Relaxed crystal structures

Na3AgGeTe4 (P-43n), relaxed in r2SCAN+rVV10:
{"group": "P-43n", "cell": {"a": 12.958}, "sites": [["Na", "24i", 0.3885, 0.4081, 0.1579], ["Ag", "8e", 0.2169, 0.2169, 0.2169], ["Ge", "2a", 0, 0, 0], ["Ge", "6d", 0.25, 0, 0.5], ["Te", "8e", 0.8859, 0.8859, 0.8859], ["Te", "24i", 0.1377, 0.134, 0.3995]]}

AgGeSbO5 (Pna21), relaxed in r2SCAN+rVV10:
{"group": "Pna2_1", "cell": {"a": 12.888, "b": 6.431, "c": 10.689}, "sites": [["Ag", "4a", 0.3345, 0.8094, 0.295], ["Ag", "4a", 0.1158, 0.7366, 0.1121], ["Sb", "4a", 0.3874, 0.5407, 0.0192], ["Sb", "4a", 0.2208, 0.286, 0.241], ["Ge", "4a", 0.4782, 0.3123, 0.2758], ["Ge", "4a", 0.1877, 0.5484, 0.5062], ["O", "4a", 0.4721, 0.5315, 0.1771], ["O", "4a", 0.4807, 0.398, 0.4317], ["O", "4a", 0.3636, 0.1709, 0.257], ["O", "4a", 0.5744, 0.1298, 0.2365], ["O", "4a", 0.2449, 1.0005, 0.6137], ["O", "4a", 0.1877, 0.0639, 0.3609], ["O", "4a", 0.1192, 0.3366, 0.5637], ["O", "4a", 0.0954, 0.7436, 0.4898], ["O", "4a", 0.2961, 0.5858, 0.6037], ["O", "4a", 0.2523, 0.5055, 0.3638]]}

AgTiO(AsO4) (Pna21), relaxed in r2SCAN+rVV10:
{"group": "Pna2_1", "cell": {"a": 12.701, "b": 6.416, "c": 10.583}, "sites": [["Ag", "4a", 0.3314, 0.8317, 0.295], ["Ag", "4a", 0.1164, 0.7474, 0.1161], ["Ti", "4a", 0.3742, 0.5544, 0.0132], ["Ti", "4a", 0.2105, 0.3091, 0.2334], ["As", "4a", 0.4693, 0.3341, 0.2817], ["As", "4a", 0.1856, 0.5608, 0.5074], ["O", "4a", 0.4676, 0.551, 0.1914], ["O", "4a", 0.4815, 0.394, 0.4366], ["O", "4a", 0.3564, 0.1981, 0.2659], ["O", "4a", 0.5618, 0.1581, 0.2336], ["O", "4a", 0.2495, 1.0072, 0.6156], ["O", "4a", 0.1857, 0.0929, 0.3661], ["O", "4a", 0.1219, 0.3523, 0.5642], ["O", "4a", 0.0992, 0.7573, 0.5013], ["O", "4a", 0.2931, 0.5963, 0.6], ["O", "4a", 0.2363, 0.5314, 0.3605]]}

Ag2HfTiO2(AsO4)2 (Pna21), relaxed in r2SCAN+rVV10:
{"group": "Pna2_1", "cell": {"a": 13.125, "b": 6.454, "c": 10.787}, "sites": [["Ag", "4a", 0.3398, 0.8319, 0.295], ["Ag", "4a", 0.1204, 0.7345, 0.0771], ["Ti", "4a", 0.3717, 0.5575, 0.0224], ["Hf", "4a", 0.2073, 0.3045, 0.2409], ["As", "4a", 0.4654, 0.3466, 0.2909], ["As", "4a", 0.1782, 0.5662, 0.5113], ["O", "4a", 0.4568, 0.5627, 0.2038], ["O", "4a", 0.4838, 0.4041, 0.4428], ["O", "4a", 0.356, 0.207, 0.2872], ["O", "4a", 0.5538, 0.1777, 0.2371], ["O", "4a", 0.2489, 1.0231, 0.6152], ["O", "4a", 0.1836, 0.0784, 0.3745], ["O", "4a", 0.1146, 0.3568, 0.5601], ["O", "4a", 0.0969, 0.7642, 0.5225], ["O", "4a", 0.2841, 0.587, 0.6002], ["O", "4a", 0.2226, 0.5513, 0.3646]]}

Ag2Ti2O2(AsO4)(PO4) (Pna21), relaxed in r2SCAN+rVV10:
{"group": "Pna2_1", "cell": {"a": 12.761, "b": 6.287, "c": 10.472}, "sites": [["Ag", "4a", 0.3351, 0.8228, 0.295], ["Ag", "4a", 0.1148, 0.7503, 0.1146], ["Ti", "4a", 0.3711, 0.5469, 0.011], ["Ti", "4a", 0.2123, 0.303, 0.2335], ["As", "4a", 0.47, 0.3369, 0.2827], ["P", "4a", 0.1877, 0.5533, 0.5051], ["O", "4a", 0.4636, 0.5568, 0.1902], ["O", "4a", 0.4848, 0.4061, 0.4379], ["O", "4a", 0.3576, 0.1973, 0.2754], ["O", "4a", 0.5634, 0.1646, 0.2299], ["O", "4a", 0.2508, 1.0116, 0.6185], ["O", "4a", 0.1856, 0.0715, 0.3593], ["O", "4a", 0.1296, 0.3555, 0.551], ["O", "4a", 0.1116, 0.7408, 0.506], ["O", "4a", 0.2827, 0.593, 0.5938], ["O", "4a", 0.2318, 0.5225, 0.3692]]}

AgAl(AsO4)F (Pnna), relaxed in r2SCAN+rVV10:
{"group": "Pnna", "cell": {"a": 12.635, "b": 10.393, "c": 6.114}, "sites": [["Ag", "8e", 0.1465, 0.0671, 0.478], ["Al", "4a", 0, 0, 0], ["Al", "4d", 0.8617, 0.25, 0.25], ["As", "4c", 0.25, 0, 0.9512], ["As", "4d", 0.4456, 0.25, 0.25], ["O", "8e", 0.0278, 0.1235, 0.7909], ["O", "8e", 0.1347, 0.712, 0.0422], ["O", "8e", 0.1417, 0.0096, 0.1114], ["O", "8e", 0.2429, 0.6258, 0.721], ["F", "8e", 0.0331, 0.6251, 0.7033]]}

AgGeO(AsO4) (Pna21), relaxed in r2SCAN+rVV10:
{"group": "Pna2_1", "cell": {"a": 12.453, "b": 6.237, "c": 10.27}, "sites": [["Ag", "4a", 0.3482, 0.812, 0.295], ["Ag", "4a", 0.1111, 0.7022, 0.0725], ["Ge", "4a", 0.3756, 0.5368, -0.0024], ["Ge", "4a", 0.2271, 0.2817, 0.2276], ["As", "4a", 0.4852, 0.325, 0.2546], ["As", "4a", 0.1862, 0.5436, 0.4902], ["O", "4a", 0.4748, 0.5357, 0.1521], ["O", "4a", 0.4882, 0.4176, 0.4098], ["O", "4a", 0.372, 0.177, 0.243], ["O", "4a", 0.5804, 0.1401, 0.2176], ["O", "4a", 0.241, 0.9915, 0.6032], ["O", "4a", 0.1973, 0.0696, 0.347], ["O", "4a", 0.1128, 0.3341, 0.5412], ["O", "4a", 0.0967, 0.7427, 0.4695], ["O", "4a", 0.2904, 0.5796, 0.5934], ["O", "4a", 0.2542, 0.4997, 0.3501]]}

Ag2Ti2VO6(PO4) (Pna21), relaxed in r2SCAN+rVV10:
{"group": "Pna2_1", "cell": {"a": 12.746, "b": 6.274, "c": 10.493}, "sites": [["Ag", "4a", 0.3282, 0.8323, 0.295], ["Ag", "4a", 0.1125, 0.7583, 0.1339], ["Ti", "4a", 0.3738, 0.5561, 0.0145], ["Ti", "4a", 0.2078, 0.3168, 0.2336], ["V", "4a", 0.4702, 0.3308, 0.292], ["P", "4a", 0.1886, 0.562, 0.5091], ["O", "4a", 0.4633, 0.5568, 0.2028], ["O", "4a", 0.4822, 0.3924, 0.4517], ["O", "4a", 0.3538, 0.2053, 0.2779], ["O", "4a", 0.5627, 0.1476, 0.232], ["O", "4a", 0.2503, 1.0233, 0.6212], ["O", "4a", 0.1788, 0.0787, 0.361], ["O", "4a", 0.1312, 0.3643, 0.5572], ["O", "4a", 0.1117, 0.749, 0.5104], ["O", "4a", 0.2846, 0.604, 0.5959], ["O", "4a", 0.2314, 0.5296, 0.3732]]}

Ag2GaNbO2(AsO4)2 (Pna21), relaxed in r2SCAN+rVV10:
{"group": "Pna2_1", "cell": {"a": 12.667, "b": 6.46, "c": 10.653}, "sites": [["Ag", "4a", 0.3264, 0.8185, 0.295], ["Ag", "4a", 0.1091, 0.7312, 0.1342], ["Nb", "4a", 0.3727, 0.5345, 0.0171], ["Ga", "4a", 0.2175, 0.2895, 0.24], ["As", "4a", 0.4744, 0.3089, 0.2806], ["As", "4a", 0.196, 0.5423, 0.5075], ["O", "4a", 0.4718, 0.5219, 0.1847], ["O", "4a", 0.4815, 0.3928, 0.4317], ["O", "4a", 0.3615, 0.1753, 0.2621], ["O", "4a", 0.5696, 0.1377, 0.2409], ["O", "4a", 0.2495, 0.9973, 0.6147], ["O", "4a", 0.1874, 0.078, 0.3652], ["O", "4a", 0.1251, 0.3412, 0.5629], ["O", "4a", 0.105, 0.734, 0.4955], ["O", "4a", 0.2978, 0.5834, 0.6052], ["O", "4a", 0.2489, 0.5106, 0.3638]]}

Ag2GaVO2(AsO4)2 (Pna21), relaxed in r2SCAN+rVV10:
{"group": "Pna2_1", "cell": {"a": 12.559, "b": 6.24, "c": 10.497}, "sites": [["Ag", "4a", 0.3655, 0.8088, 0.295], ["Ag", "4a", 0.1016, 0.7139, 0.0939], ["V", "4a", 0.3666, 0.535, 0.001], ["Ga", "4a", 0.2214, 0.2881, 0.2285], ["As", "4a", 0.4769, 0.321, 0.2688], ["As", "4a", 0.1911, 0.5443, 0.4936], ["O", "4a", 0.4664, 0.5372, 0.1714], ["O", "4a", 0.4857, 0.414, 0.4204], ["O", "4a", 0.3644, 0.1725, 0.2596], ["O", "4a", 0.5724, 0.1424, 0.2267], ["O", "4a", 0.2448, 0.9981, 0.5948], ["O", "4a", 0.189, 0.0684, 0.36], ["O", "4a", 0.1165, 0.3344, 0.541], ["O", "4a", 0.0991, 0.744, 0.4896], ["O", "4a", 0.2934, 0.5749, 0.5954], ["O", "4a", 0.2475, 0.5213, 0.3486]]}

Ag2Ti2VO6(PO4) (C2), relaxed in r2SCAN+rVV10:
{"group": "C2", "cell": {"a": 6.722, "b": 8.744, "c": 7.124, "beta": 114.29}, "sites": [["Ag", "2a", 0, 0.327, 0], ["Ag", "2b", 0, 0.672, 0.5], ["Ti", "4c", 0.0071, 0.0024, 0.2561], ["V", "2a", 0, 0.6794, 0], ["P", "2b", 0, 0.3177, 0.5], ["O", "2a", 0, 0.062, 0], ["O", "2b", 0, 0.9343, 0.5], ["O", "4c", 0.0914, 0.215, 0.3768], ["O", "4c", 0.1813, 0.4221, 0.6494], ["O", "4c", 0.8985, 0.7943, 0.1335], ["O", "4c", 0.7972, 0.5663, 0.8311]]}

Ag2Ti2VO6(PO4) (P21), relaxed in r2SCAN+rVV10:
{"group": "P2_1", "cell": {"a": 6.734, "b": 8.719, "c": 7.208, "beta": 114.73}, "sites": [["Ag", "2a", 0.754, 0.327, 0.0218], ["Ag", "2a", 0.7547, 0.6696, 0.5198], ["Ti", "2a", 0.7541, -0.0077, 0.2744], ["Ti", "2a", 0.7385, 0.0088, 0.7618], ["V", "2a", 0.7504, 0.6787, 0.0013], ["P", "2a", 0.7497, 0.3153, 0.5017], ["O", "2a", 0.7446, 0.0638, 0.9988], ["O", "2a", 0.7488, 0.9308, 0.5019], ["O", "2a", 0.8379, 0.2105, 0.3795], ["O", "2a", 0.6548, 0.2152, 0.622], ["O", "2a", 0.9353, 0.418, 0.6507], ["O", "2a", 0.5721, 0.423, 0.3533], ["O", "2a", 0.6457, 0.7908, 0.1328], ["O", "2a", 0.8476, 0.7964, 0.8686], ["O", "2a", 0.5515, 0.5628, 0.833], ["O", "2a", 0.9579, 0.5672, 0.1683]]}

Ag2Ti2VO6(PO4) (Pna21), relaxed in r2SCAN+rVV10:
{"group": "Pna2_1", "cell": {"a": 12.345, "b": 6.437, "c": 10.571}, "sites": [["Ag", "4a", 0.3315, 0.8241, 0.295], ["Ag", "4a", 0.1136, 0.7551, 0.1211], ["Ti", "4a", 0.3745, 0.5451, 0.0091], ["Ti", "4a", 0.2119, 0.3049, 0.2324], ["P", "4a", 0.4688, 0.337, 0.2815], ["V", "4a", 0.1803, 0.5526, 0.5091], ["O", "4a", 0.4677, 0.532, 0.1974], ["O", "4a", 0.4816, 0.3944, 0.4221], ["O", "4a", 0.3636, 0.2121, 0.2638], ["O", "4a", 0.5589, 0.1822, 0.2406], ["O", "4a", 0.2543, 1.0057, 0.6147], ["O", "4a", 0.1945, 0.0734, 0.3662], ["O", "4a", 0.1145, 0.3388, 0.5639], ["O", "4a", 0.0926, 0.7552, 0.5015], ["O", "4a", 0.2922, 0.5894, 0.6032], ["O", "4a", 0.233, 0.5215, 0.3611]]}
